Relaxed structures from a DFT study of the (11-22)[1-100] symmetric tilt grain boundary in hcp Ti

They can include metastable forms and reference structures, such as a clean host or a free molecule. Learned potentials proposed many of the starting structures, and made any amorphous part.

One form of the boundary (Ti44), relaxed in r2SCAN:
{"group": "Pbcn", "cell": {"a": 27.404, "b": 5.085, "c": 5.489}, "sites": [["Ti", "4c", 0, 0.4214, 0.75], ["Ti", "8d", 0.0455, 0.0776, 0.1064], ["Ti", "8d", 0.0911, 0.4066, 0.454], ["Ti", "8d", 0.1352, 0.0803, 0.8515], ["Ti", "8d", 0.1817, 0.4785, 0.1467], ["Ti", "8d", 0.231, 0.0953, 0.4027]]}

One form of the boundary (Ti44), relaxed in r2SCAN:
{"group": "Pccn", "cell": {"a": 5.085, "b": 27.406, "c": 5.489}, "sites": [["Ti", "4c", 0.25, 0.25, 0.368], ["Ti", "8e", 0.157, 0.1625, 0.1267], ["Ti", "8e", 0.1594, 0.7019, 0.8882], ["Ti", "8e", 0.1629, 0.5236, 0.3332], ["Ti", "8e", 0.1705, 0.0668, 0.5715], ["Ti", "8e", 0.2307, 0.6143, 0.6367]]}

One form of the boundary (Ti44), relaxed in r2SCAN:
{"group": "Pccn", "cell": {"a": 5.085, "b": 27.407, "c": 5.489}, "sites": [["Ti", "4d", 0.25, 0.75, 0.3681], ["Ti", "8e", 0.157, 0.6625, 0.1268], ["Ti", "8e", 0.1594, 0.2019, 0.8881], ["Ti", "8e", 0.163, 0.0236, 0.3331], ["Ti", "8e", 0.1705, 0.5668, 0.5714], ["Ti", "8e", 0.2306, 0.1143, 0.6367]]}

One form of the boundary (Ti44), relaxed in r2SCAN:
{"group": "Pbcn", "cell": {"a": 27.405, "b": 5.085, "c": 5.489}, "sites": [["Ti", "4c", 0, 0.4215, 0.75], ["Ti", "8d", 0.0455, 0.0778, 0.3937], ["Ti", "8d", 0.0911, 0.4065, 0.0457], ["Ti", "8d", 0.1352, 0.0802, 0.6485], ["Ti", "8d", 0.1817, 0.4785, 0.3534], ["Ti", "8d", 0.231, 0.0954, 0.0973]]}

The boundary's supercell (Ti176), relaxed in r2SCAN:
176
Lattice="10.1696 5.4893 0 0 10.9786 0 0 0 27.4064" pbc="T T T"
Ti 4.256 3.2 1.283
Ti 3.371 5.944 1.282
Ti 8.455 5.944 1.283
Ti 4.257 8.688 1.282
Ti 9.341 8.688 1.282
Ti 3.37 11.433 1.283
Ti 8.456 11.433 1.283
Ti 9.341 14.178 1.283
Ti 0.867 0.984 2.47
Ti 1.674 3.728 2.47
Ti 6.76 3.728 2.469
Ti 0.868 6.473 2.469
Ti 5.953 6.472 2.47
Ti 1.675 9.217 2.469
Ti 6.759 9.218 2.47
Ti 5.952 11.962 2.47
Ti 3.713 2.122 3.769
Ti 3.915 4.866 3.77
Ti 9 4.866 3.769
Ti 3.712 7.611 3.77
Ti 8.796 7.611 3.77
Ti 3.915 10.355 3.769
Ti 9.001 10.355 3.769
Ti 8.797 13.1 3.77
Ti 0.799 3.415 5.092
Ti 5.884 3.415 5.091
Ti 1.744 6.16 5.092
Ti 6.828 6.16 5.093
Ti 0.799 8.904 5.091
Ti 5.883 8.905 5.092
Ti 1.743 11.649 5.092
Ti 6.829 11.648 5.092
Ti 3.354 3.501 6.172
Ti 4.274 6.246 6.172
Ti 9.358 6.246 6.172
Ti 3.353 8.991 6.171
Ti 8.439 8.99 6.172
Ti 4.274 11.735 6.171
Ti 9.359 11.735 6.171
Ti 8.438 14.48 6.171
Ti 1.272 2.092 7.49
Ti 1.271 4.837 7.49
Ti 6.356 4.836 7.49
Ti 1.272 7.581 7.489
Ti 6.357 7.581 7.49
Ti 1.27 10.326 7.49
Ti 6.355 10.326 7.49
Ti 6.357 13.071 7.489
Ti 4.275 3.499 8.809
Ti 3.353 6.243 8.809
Ti 8.438 6.244 8.809
Ti 4.274 8.988 8.808
Ti 9.36 8.988 8.808
Ti 3.353 11.733 8.809
Ti 8.438 11.733 8.809
Ti 9.359 14.477 8.808
Ti 0.798 0.671 9.888
Ti 1.745 3.416 9.888
Ti 0.798 6.162 9.887
Ti 5.883 6.161 9.888
Ti 1.744 8.905 9.887
Ti 6.829 8.905 9.887
Ti 5.884 11.65 9.888
Ti 6.829 14.394 9.887
Ti 3.915 2.119 11.21
Ti 3.714 4.864 11.21
Ti 8.798 4.864 11.21
Ti 3.914 7.609 11.21
Ti 8.999 7.608 11.21
Ti 3.713 10.353 11.21
Ti 8.799 10.353 11.21
Ti 8.999 13.098 11.21
Ti 1.675 0.98 12.51
Ti 0.867 3.724 12.509
Ti 5.953 3.724 12.51
Ti 1.675 6.469 12.509
Ti 6.76 6.469 12.51
Ti 0.868 9.213 12.509
Ti 5.953 9.214 12.509
Ti 6.76 11.958 12.509
Ti 3.37 3.197 13.695
Ti 4.256 5.942 13.696
Ti 9.343 5.942 13.696
Ti 3.37 8.686 13.696
Ti 8.455 8.686 13.695
Ti 4.257 11.431 13.696
Ti 9.342 11.432 13.696
Ti 8.455 14.176 13.696
Ti 0.829 2.29 14.987
Ti 1.714 5.035 14.986
Ti 6.799 5.035 14.987
Ti 0.829 7.779 14.986
Ti 5.913 7.78 14.986
Ti 1.714 10.524 14.986
Ti 6.799 10.524 14.986
Ti 5.913 13.268 14.986
Ti 4.217 4.506 16.173
Ti 3.411 7.25 16.173
Ti 8.495 7.251 16.172
Ti 4.217 9.996 16.173
Ti 9.302 9.995 16.173
Ti 3.41 12.74 16.172
Ti 8.495 12.74 16.173
Ti 9.302 15.484 16.174
Ti 1.373 3.368 17.473
Ti 1.169 6.113 17.472
Ti 6.255 6.113 17.472
Ti 1.373 8.857 17.474
Ti 6.457 8.857 17.473
Ti 1.17 11.601 17.473
Ti 6.255 11.602 17.473
Ti 6.457 14.346 17.472
Ti 3.341 4.819 18.795
Ti 8.426 4.819 18.795
Ti 4.286 7.563 18.796
Ti 9.371 7.564 18.795
Ti 3.341 10.307 18.796
Ti 8.426 10.308 18.795
Ti 4.285 13.053 18.795
Ti 9.37 13.053 18.795
Ti 1.731 1.988 19.875
Ti 0.811 4.733 19.874
Ti 5.896 4.733 19.874
Ti 1.731 7.478 19.875
Ti 6.816 7.477 19.874
Ti 0.811 10.222 19.876
Ti 5.896 10.222 19.875
Ti 6.815 12.967 19.875
Ti 3.813 3.397 21.192
Ti 3.814 6.142 21.193
Ti 8.899 6.142 21.193
Ti 3.813 8.887 21.193
Ti 8.898 8.887 21.192
Ti 3.814 11.632 21.193
Ti 8.899 11.631 21.193
Ti 8.897 14.376 21.194
Ti 0.81 1.991 22.512
Ti 1.732 4.735 22.512
Ti 6.816 4.735 22.512
Ti 0.809 7.48 22.512
Ti 5.895 7.48 22.511
Ti 1.732 10.224 22.512
Ti 6.817 10.225 22.512
Ti 5.895 12.969 22.512
Ti 3.341 2.074 23.591
Ti 4.286 4.818 23.591
Ti 3.34 7.563 23.591
Ti 8.425 7.563 23.59
Ti 4.286 10.307 23.591
Ti 9.371 10.306 23.59
Ti 8.424 13.052 23.591
Ti 9.371 15.796 23.591
Ti 1.171 3.37 24.914
Ti 1.371 6.115 24.913
Ti 6.457 6.115 24.913
Ti 1.17 8.86 24.913
Ti 6.255 8.859 24.913
Ti 1.372 11.604 24.914
Ti 6.456 11.604 24.913
Ti 6.255 14.349 24.914
Ti 3.41 4.51 26.213
Ti 4.217 7.254 26.212
Ti 9.302 7.255 26.212
Ti 3.41 9.999 26.213
Ti 8.495 9.999 26.213
Ti 4.217 12.744 26.213
Ti 9.302 12.744 26.212
Ti 8.495 15.488 26.213
Ti 1.714 2.292 27.399
Ti 0.828 5.036 27.4
Ti 5.913 5.037 27.399
Ti 1.714 7.782 27.398
Ti 6.8 7.782 27.399
Ti 0.827 10.526 27.399
Ti 5.913 10.526 27.4
Ti 6.799 13.271 27.398

The cleaved cell (Ti44, net moment 4.6 μB), relaxed in r2SCAN:
44
Lattice="5.0848 0 0 0 5.4893 0 0 0 40.4064" pbc="T T F"
Ti 1.013 0.372 7.306
Ti 1.531 3.117 7.306
Ti 4.217 1.993 8.475
Ti 3.412 4.738 8.475
Ti 1.687 1.776 9.614
Ti 0.857 4.521 9.614
Ti 3.848 0.51 10.894
Ti 3.781 3.255 10.894
Ti 0.801 1.905 12.223
Ti 1.743 4.649 12.223
Ti 3.351 1.875 13.305
Ti 4.278 4.62 13.305
Ti 1.268 0.517 14.624
Ti 1.276 3.261 14.624
Ti 4.278 1.893 15.936
Ti 3.351 4.638 15.936
Ti 1.736 1.886 17.027
Ti 0.808 4.631 17.027
Ti 3.816 0.518 18.344
Ti 3.813 3.262 18.344
Ti 0.809 1.891 19.656
Ti 1.735 4.635 19.656
Ti 3.352 1.891 20.75
Ti 4.277 4.635 20.75
Ti 1.273 0.518 22.063
Ti 1.27 3.262 22.063
Ti 4.278 1.886 23.379
Ti 3.35 4.631 23.379
Ti 1.735 1.893 24.471
Ti 0.809 4.638 24.471
Ti 3.811 0.517 25.783
Ti 3.818 3.261 25.783
Ti 0.809 1.875 27.102
Ti 1.735 4.62 27.102
Ti 3.343 1.905 28.183
Ti 4.286 4.649 28.183
Ti 1.305 0.51 29.512
Ti 1.239 3.255 29.512
Ti 4.229 1.776 30.792
Ti 3.4 4.521 30.792
Ti 1.674 1.993 31.932
Ti 0.87 4.738 31.932
Ti 3.555 0.372 33.1
Ti 4.074 3.117 33.1

The cleaved cell (Ti44, net moment 4.6 μB), relaxed in r2SCAN:
44
Lattice="5.0848 0 0 0 5.4893 0 0 0 40.4064" pbc="T T F"
Ti 4.073 0.373 7.306
Ti 3.556 3.118 7.306
Ti 0.87 1.993 8.475
Ti 1.674 4.738 8.475
Ti 3.4 1.777 9.614
Ti 4.229 4.522 9.614
Ti 1.239 0.51 10.894
Ti 1.305 3.255 10.894
Ti 4.286 1.904 12.223
Ti 3.343 4.649 12.223
Ti 1.735 1.875 13.305
Ti 0.809 4.62 13.305
Ti 3.818 0.516 14.624
Ti 3.811 3.261 14.624
Ti 0.809 1.893 15.936
Ti 1.735 4.638 15.936
Ti 3.35 1.886 17.027
Ti 4.278 4.631 17.027
Ti 1.27 0.517 18.344
Ti 1.273 3.262 18.344
Ti 4.277 1.89 19.656
Ti 3.352 4.635 19.656
Ti 1.734 1.89 20.75
Ti 0.809 4.635 20.75
Ti 3.813 0.517 22.063
Ti 3.816 3.262 22.063
Ti 0.808 1.886 23.379
Ti 1.736 4.631 23.379
Ti 3.351 1.893 24.471
Ti 4.278 4.638 24.471
Ti 1.276 0.516 25.783
Ti 1.268 3.261 25.783
Ti 4.278 1.875 27.102
Ti 3.351 4.62 27.102
Ti 1.743 1.904 28.183
Ti 0.801 4.649 28.183
Ti 3.782 0.51 29.512
Ti 3.847 3.255 29.512
Ti 0.857 1.777 30.792
Ti 1.686 4.522 30.792
Ti 3.412 1.993 31.932
Ti 4.216 4.738 31.932
Ti 1.531 0.373 33.1
Ti 1.013 3.118 33.1

The cleaved cell (Ti44, net moment 7 μB), relaxed in r2SCAN under constraints:
44
Lattice="5.0848 0 0 0 5.4893 0 0 0 40.4064" pbc="T T F"
Ti 3.346 2.275 7.294
Ti 4.282 5.02 7.294
Ti 0.799 1.638 8.429
Ti 1.745 4.383 8.429
Ti 3.382 0.859 9.616
Ti 4.246 3.604 9.616
Ti 0.875 0.06 10.858
Ti 1.669 2.805 10.858
Ti 4.246 1.983 12.112
Ti 3.382 4.728 12.112
Ti 1.694 1.265 13.34
Ti 0.849 4.01 13.34
Ti 4.175 0.441 14.584
Ti 3.453 3.186 14.584
Ti 0.829 2.288 15.859
Ti 1.715 5.033 15.859
Ti 3.41 1.765 17.043
Ti 4.219 4.509 17.043
Ti 1.173 0.622 18.345
Ti 1.37 3.366 18.345
Ti 4.287 2.068 19.667
Ti 3.341 4.813 19.667
Ti 1.732 1.986 20.746
Ti 0.811 4.731 20.746
Ti 3.814 0.648 22.064
Ti 3.814 3.392 22.064
Ti 0.811 1.986 23.382
Ti 1.732 4.731 23.382
Ti 3.341 2.068 24.462
Ti 4.287 4.813 24.462
Ti 1.37 0.622 25.784
Ti 1.173 3.366 25.784
Ti 4.219 1.765 27.085
Ti 3.41 4.509 27.085
Ti 1.715 2.288 28.27
Ti 0.829 5.033 28.27
Ti 3.457 0.447 29.554
Ti 4.171 3.192 29.554
Ti 0.853 1.261 30.791
Ti 1.69 4.006 30.791
Ti 3.346 2.024 31.984
Ti 4.282 4.768 31.984
Ti 0.819 2.673 33.113
Ti 1.724 5.418 33.113

The cleaved cell (Ti44, net moment 3.4 μB), relaxed in r2SCAN under constraints:
44
Lattice="5.0848 0 0 0 5.4893 0 0 0 40.4064" pbc="T T F"
Ti 0.815 1.463 7.298
Ti 1.728 4.207 7.298
Ti 3.353 0.812 8.425
Ti 4.275 3.556 8.425
Ti 0.837 0.023 9.631
Ti 1.706 2.768 9.631
Ti 4.222 1.995 10.845
Ti 3.405 4.74 10.845
Ti 1.681 1.179 12.124
Ti 0.862 3.923 12.124
Ti 4.204 0.427 13.342
Ti 3.424 3.172 13.342
Ti 0.828 2.288 14.622
Ti 1.714 5.033 14.622
Ti 3.409 1.765 15.807
Ti 4.218 4.509 15.807
Ti 1.173 0.622 17.108
Ti 1.369 3.366 17.108
Ti 4.287 2.068 18.43
Ti 3.341 4.813 18.43
Ti 1.732 1.986 19.509
Ti 0.81 4.731 19.509
Ti 3.814 0.648 20.827
Ti 3.814 3.392 20.827
Ti 0.81 1.986 22.145
Ti 1.732 4.731 22.145
Ti 3.341 2.068 23.225
Ti 4.287 4.813 23.225
Ti 1.369 0.622 24.547
Ti 1.173 3.366 24.547
Ti 4.218 1.765 25.848
Ti 3.409 4.509 25.848
Ti 1.714 2.288 27.033
Ti 0.828 5.033 27.033
Ti 3.438 0.412 28.3
Ti 4.19 3.157 28.3
Ti 0.868 1.22 29.548
Ti 1.674 3.965 29.548
Ti 3.375 1.987 30.805
Ti 4.252 4.731 30.805
Ti 1.794 0.059 31.993
Ti 0.749 2.803 31.993
Ti 4.351 0.552 33.109
Ti 3.276 3.296 33.109
